Relaxed structures from a DFT study of the CsCl-type NiAl(110) / C11b MoSi2(110) junction

They can include metastable forms and reference structures, such as a clean host or a free molecule. Learned potentials proposed many of the starting structures, and made any amorphous part.

One of the parted halves (40 Al and 40 Ni atoms), relaxed in r2SCAN with the first 32 atoms held:
80
Lattice="7.9683 0 0 -3.9995 11.3742 0 0 0 33" pbc="T T F"
Ni 1.992 0 6.5
Ni 5.976 0 6.5
Al -0.002 1.422 6.5
Al 3.982 1.422 6.5
Ni 1.988 2.844 6.5
Ni 5.972 2.844 6.5
Al -0.006 4.265 6.5
Al 3.978 4.265 6.5
Ni -2 5.687 6.5
Ni 1.984 5.687 6.5
Al -0.01 7.109 6.5
Al 3.975 7.109 6.5
Ni -2.004 8.531 6.5
Ni 1.981 8.531 6.5
Al -0.013 9.952 6.5
Al 3.971 9.952 6.5
Ni 0 0 8.537
Ni 3.984 0 8.537
Al 1.99 1.422 8.537
Al 5.974 1.422 8.537
Ni -0.004 2.844 8.537
Ni 3.98 2.844 8.537
Al 1.986 4.265 8.537
Al 5.97 4.265 8.537
Ni -0.008 5.687 8.537
Ni 3.976 5.687 8.537
Al -2.002 7.109 8.537
Al 1.982 7.109 8.537
Ni -0.012 8.531 8.537
Ni 3.973 8.531 8.537
Al -2.005 9.952 8.537
Al 1.979 9.952 8.537
Ni 1.992 0 10.576
Ni 5.976 0 10.576
Al -0.002 1.422 10.565
Al 3.982 1.422 10.565
Ni 1.988 2.844 10.575
Ni 5.972 2.843 10.576
Al -0.006 4.265 10.565
Al 3.978 4.265 10.565
Ni -2 5.687 10.575
Ni 1.984 5.687 10.576
Al -0.01 7.109 10.565
Al 3.974 7.109 10.565
Ni -2.004 8.53 10.575
Ni 1.98 8.531 10.576
Al -0.014 9.952 10.565
Al 3.97 9.952 10.565
Ni 0 0 12.583
Ni 3.984 -0.001 12.583
Al 1.99 1.422 12.611
Al 5.974 1.422 12.611
Ni -0.004 2.843 12.583
Ni 3.98 2.844 12.583
Al 1.986 4.265 12.61
Al 5.97 4.265 12.61
Ni -0.008 5.687 12.583
Ni 3.976 5.687 12.583
Al -2.002 7.109 12.611
Al 1.982 7.109 12.611
Ni -0.012 8.531 12.583
Ni 3.972 8.531 12.583
Al -2.006 9.952 12.61
Al 1.978 9.952 12.611
Ni 1.992 0 14.531
Ni 5.975 0 14.531
Ni 1.988 2.844 14.531
Ni 5.972 2.844 14.531
Ni -2 5.687 14.531
Ni 1.984 5.687 14.531
Ni -2.004 8.531 14.531
Ni 1.98 8.531 14.531
Al -0.002 1.422 14.733
Al 3.982 1.422 14.733
Al -0.006 4.265 14.733
Al 3.978 4.265 14.733
Al -0.01 7.109 14.733
Al 3.974 7.109 14.733
Al -0.014 9.952 14.734
Al 3.97 9.953 14.733

One of the parted halves (25 Mo and 50 Si atoms), relaxed in r2SCAN with the first 30 atoms held:
75
Lattice="7.9683 0 0 -3.9995 11.3742 0 0 0 33" pbc="T T F"
Si 0.651 0.551 23.653
Si 3.328 0.582 23.653
Mo 5.974 0.567 23.653
Mo 1.987 2.841 23.653
Si 4.632 2.826 23.653
Si -0.659 2.857 23.653
Si 0.645 5.101 23.653
Si 3.322 5.132 23.653
Mo 5.968 5.116 23.653
Si -0.665 7.407 23.653
Mo 1.98 7.391 23.653
Si 4.626 7.376 23.653
Mo -2.007 9.666 23.653
Si 0.639 9.65 23.653
Si 3.316 9.682 23.653
Si 1.334 1.72 25.908
Mo 3.98 1.704 25.908
Si 6.626 1.689 25.908
Mo -0.007 3.979 25.908
Si 2.639 3.963 25.908
Si 5.316 3.994 25.908
Si -1.349 6.238 25.908
Si 1.328 6.269 25.908
Mo 3.974 6.254 25.908
Si -2.659 8.544 25.908
Mo -0.013 8.529 25.908
Si 2.633 8.513 25.908
Si -1.355 10.788 25.908
Si 1.322 10.819 25.908
Mo 3.968 10.803 25.908
Si 1.349 1.739 16.899
Si 6.608 1.668 16.897
Si 2.621 3.945 16.899
Si 5.332 4.013 16.897
Si -1.367 6.217 16.896
Si 1.343 6.288 16.898
Si 2.616 8.492 16.898
Si -2.643 8.564 16.896
Si -1.373 10.768 16.897
Si 1.337 10.838 16.898
Mo 3.978 1.704 16.988
Mo -0.007 3.978 16.989
Mo 3.972 6.253 16.989
Mo -0.013 8.528 16.988
Mo 3.966 10.804 16.989
Si 0.649 0.548 19.123
Si 3.329 0.585 19.122
Si 4.629 2.822 19.122
Si -0.659 2.859 19.122
Si 0.642 5.097 19.123
Si 3.322 5.134 19.123
Si -0.665 7.409 19.121
Si 4.624 7.372 19.122
Si 0.636 9.647 19.123
Si 3.316 9.684 19.122
Mo 5.973 0.566 19.17
Mo 1.985 2.841 19.171
Mo 5.967 5.116 19.169
Mo 1.979 7.39 19.17
Mo -2.008 9.665 19.169
Si 1.33 1.713 21.396
Mo 3.979 1.704 21.41
Si 6.629 1.694 21.396
Mo -0.008 3.979 21.41
Si 2.643 3.969 21.396
Si 5.311 3.988 21.395
Si -1.345 6.244 21.396
Si 1.324 6.263 21.396
Mo 3.974 6.253 21.41
Si -2.664 8.538 21.395
Mo -0.014 8.528 21.409
Si 2.636 8.519 21.396
Si -1.351 10.794 21.395
Si 1.317 10.812 21.396
Mo 3.967 10.803 21.41
